Relaxed crystal structures

SnWO4 (I41/a), relaxed in r2SCAN+rVV10:
{"group": "I4_1/a", "origin": 2, "cell": {"a": 5.387, "c": 11.678}, "sites": [["Sn", "4a", 0, 0.25, 0.125], ["W", "4b", 0, 0.25, 0.625], ["O", "16f", 0.1489, 0.0158, 0.7095]]}

PbWO4 (P2/c), relaxed in r2SCAN+rVV10:
{"group": "P2/c", "cell": {"a": 5.359, "b": 6.582, "c": 5.052, "beta": 86.92}, "sites": [["Pb", "2f", 0.5, 0.6978, 0.25], ["W", "2e", 0, 0.162, 0.25], ["O", "4g", 0.1931, 0.9155, 0.4362], ["O", "4g", 0.226, 0.3344, 0.3617]]}

Tl2WO4 (F-43m), relaxed in r2SCAN+rVV10:
{"group": "F-43m", "cell": {"a": 8.07}, "sites": [["W", "4a", 0, 0, 0], ["Tl", "4b", 0.5, 0.5, 0.5], ["Tl", "4d", 0.75, 0.75, 0.75], ["O", "16e", 0.1271, 0.1271, 0.1271]]}

Bi2WO6 (I-42m), relaxed in r2SCAN+rVV10:
{"group": "I-42m", "cell": {"a": 4.194, "c": 15.918}, "sites": [["W", "2a", 0, 0, 0], ["Bi", "4e", 0, 0, 0.3192], ["O", "4d", 0, 0.5, 0.25], ["O", "8i", 0.2375, 0.2375, 0.0678]]}
